Relaxed crystal structures

YPt2 (Fd-3m), relaxed in PBE:
{"group": "Fd-3m", "origin": 2, "cell": {"a": 7.695}, "sites": [["Y", "8a", 0.125, 0.125, 0.125], ["Pt", "16d", 0.5, 0.5, 0.5]]}

NdPt2 (Fd-3m), relaxed in PBE:
{"group": "Fd-3m", "origin": 2, "cell": {"a": 7.806}, "sites": [["Nd", "8a", 0.125, 0.125, 0.125], ["Pt", "16d", 0.5, 0.5, 0.5]]}

CaPt2 (Fd-3m), relaxed in PBE:
{"group": "Fd-3m", "origin": 2, "cell": {"a": 7.712}, "sites": [["Ca", "8a", 0.125, 0.125, 0.125], ["Pt", "16d", 0.5, 0.5, 0.5]]}

NdIr2 (Fd-3m), relaxed in PBE:
{"group": "Fd-3m", "origin": 2, "cell": {"a": 7.692}, "sites": [["Nd", "8a", 0.125, 0.125, 0.125], ["Ir", "16d", 0.5, 0.5, 0.5]]}

CaPd2 (Fd-3m), relaxed in PBE:
{"group": "Fd-3m", "origin": 2, "cell": {"a": 7.74}, "sites": [["Ca", "8a", 0.125, 0.125, 0.125], ["Pd", "16d", 0.5, 0.5, 0.5]]}

HoPt2 (Fd-3m), relaxed in PBE:
{"group": "Fd-3m", "origin": 2, "cell": {"a": 7.671}, "sites": [["Ho", "8a", 0.125, 0.125, 0.125], ["Pt", "16d", 0.5, 0.5, 0.5]]}

TmAl2 (Fd-3m), relaxed in PBE:
{"group": "Fd-3m", "origin": 2, "cell": {"a": 7.797}, "sites": [["Tm", "8a", 0.125, 0.125, 0.125], ["Al", "16d", 0.5, 0.5, 0.5]]}
